Relaxed surfaces of ZrPd6Au5 (Cmmm)

Miller indices refer to the conventional cell with roughly a = 4.2 Å, b = 12.3 Å, c = 7.9 Å. A slab's termination, or an adsorbate's site, needn't be the most stable one. Unless it was free, the lattice is the bulk crystal's, which may come from another functional.

A (010) slab (10 Au, 12 Pd and 2 Zr atoms), relaxed in r2SCAN:
24
Lattice="4.1202 0 0 0 7.7473 0 0 0 25.2609" pbc="T T F"
Au 0 0 7.442
Pd 2.06 1.93 7.624
Au 0 3.874 7.606
Pd 2.06 5.817 7.624
Zr 2.06 0 9.495
Pd 0 1.877 9.555
Au 2.06 3.874 9.61
Pd 0 5.871 9.555
Au 0 0 11.604
Pd 2.06 1.902 11.588
Au 0 3.874 11.607
Pd 2.06 5.846 11.588
Au 2.06 0 13.657
Pd 0 1.902 13.673
Au 2.06 3.874 13.654
Pd 0 5.846 13.673
Pd 2.06 1.877 15.706
Au 0 3.874 15.651
Pd 2.06 5.871 15.706
Zr 0 0 15.766
Pd 0 1.93 17.637
Pd 0 5.817 17.637
Au 2.06 3.874 17.654
Au 2.06 0 17.819

A (001) slab (10 Au, 12 Pd and 2 Zr atoms), relaxed in r2SCAN with the first 12 atoms held:
24
Lattice="4.1202 0 0 2.0601 6.1473 0 0 0 28.54" pbc="T T F"
Pd 2.06 0 11.302
Pd 4.12 2.026 11.338
Pd 2.06 4.121 11.338
Au 0 0 13.293
Au 2.06 2.025 13.293
Au 4.12 4.122 13.293
Pd 4.12 2.026 15.247
Pd 2.06 4.121 15.247
Pd 2.06 0 15.284
Zr 0 0 17.166
Au 2.06 2.057 17.166
Au 4.12 4.091 17.166
Pd 2.06 0 7.529
Pd 4.12 2.008 7.566
Pd 2.06 4.139 7.566
Zr 0 0 9.376
Au 2.06 2.06 9.419
Au 4.12 4.087 9.419
Pd 2.06 0 19.057
Pd 4.12 2.016 19.079
Pd 2.06 4.131 19.079
Au 0 0 21.029
Au 2.06 2.053 21.018
Au 4.12 4.094 21.018

A (132) slab (25 Au, 30 Pd and 5 Zr atoms), relaxed in r2SCAN:
60
Lattice="8.717 0 0 -2.8745 9.6846 0 0 0 24.3625" pbc="T T F"
Au 5.802 6.211 7.44
Au 2.892 1.345 7.534
Au -0.017 1.391 7.528
Au 5.782 1.369 7.501
Pd 4.376 3.788 7.547
Pd 7.255 3.836 7.525
Au 2.925 6.203 7.487
Pd 1.416 8.532 7.542
Pd 1.419 3.833 7.578
Pd -1.431 8.566 7.581
Pd 4.37 8.627 7.612
Zr 0.011 6.271 7.678
Pd 7.215 2.057 9.848
Zr 5.784 4.439 9.78
Pd -1.47 6.828 9.829
Pd 1.426 6.851 9.846
Pd 1.435 2.026 9.905
Pd 4.341 2.068 9.879
Au -0.028 4.438 9.872
Au 2.886 4.459 9.85
Pd 4.376 6.833 9.858
Au 0.009 9.295 9.864
Au 2.885 9.309 9.863
Au 5.816 9.29 9.896
Pd -1.498 5.125 12.141
Pd 4.331 5.095 12.139
Pd 1.418 0.326 12.223
Pd 4.303 0.32 12.183
Pd 7.247 0.296 12.221
Au -0.037 2.703 12.198
Zr 2.875 2.71 12.181
Au 5.786 2.718 12.164
Pd 1.446 5.101 12.179
Au 2.906 7.546 12.19
Au -0.032 7.56 12.172
Au 5.796 7.553 12.181
Au 2.863 0.962 14.512
Au 5.777 0.983 14.491
Pd 1.408 3.353 14.483
Pd 4.314 3.394 14.457
Pd 7.251 3.364 14.514
Au -0.01 5.797 14.5
Au 2.865 5.811 14.498
Au 5.776 5.816 14.466
Pd -1.502 8.272 14.505
Pd 1.449 8.255 14.516
Pd 4.345 8.277 14.534
Zr -0.035 0.981 14.582
Zr 2.864 8.834 16.685
Pd 1.373 1.633 16.816
Pd 4.33 1.588 16.785
Pd 7.211 1.584 16.838
Au 5.766 4.03 16.835
Au 2.857 4.076 16.828
Pd -1.496 6.479 16.75
Pd 4.305 6.54 16.781
Pd 1.459 6.573 16.821
Au -0.033 4.052 16.861
Au -0.051 8.903 16.876
Au 5.79 8.894 16.923

A (021) slab (15 Au, 18 Pd and 3 Zr atoms), relaxed in r2SCAN with the first 14 atoms held:
36
Lattice="4.1202 0 0 2.0601 9.8899 0 0 0 29.0223" pbc="T T F"
Pd 2.06 3.577 11.891
Au 2.06 6.364 12.316
Pd 2.06 9.117 12.756
Au 4.12 2.045 13.105
Pd 4.12 4.879 13.532
Zr 4.12 7.642 13.927
Pd 2.06 0.515 14.321
Au 2.06 3.349 14.748
Pd 2.06 6.167 15.097
Au 2.06 8.92 15.538
Pd 4.12 1.817 15.962
Au 4.12 4.608 16.334
Pd 4.12 7.398 16.707
Au 2.06 0.295 17.131
Au 4.12 2.598 7.539
Pd 4.12 5.314 7.974
Au 4.12 8.086 8.395
Pd 2.06 1.107 8.745
Zr 2.06 3.843 9.147
Pd 2.06 6.568 9.476
Au 2.06 9.429 9.816
Pd 4.12 2.339 10.288
Au 4.12 5.112 10.738
Pd 4.12 7.902 11.171
Au 2.06 0.769 11.521
Pd 2.06 3.034 17.588
Au 2.06 5.844 17.908
Pd 2.06 8.68 18.309
Zr 4.12 1.569 18.793
Pd 4.12 4.259 19.17
Au 4.12 7.112 19.605
Pd 2.06 0.023 19.914
Au 2.06 2.843 20.455
Pd 2.06 5.585 20.607
Au 2.06 8.363 21.045
Pd 4.12 1.201 21.346
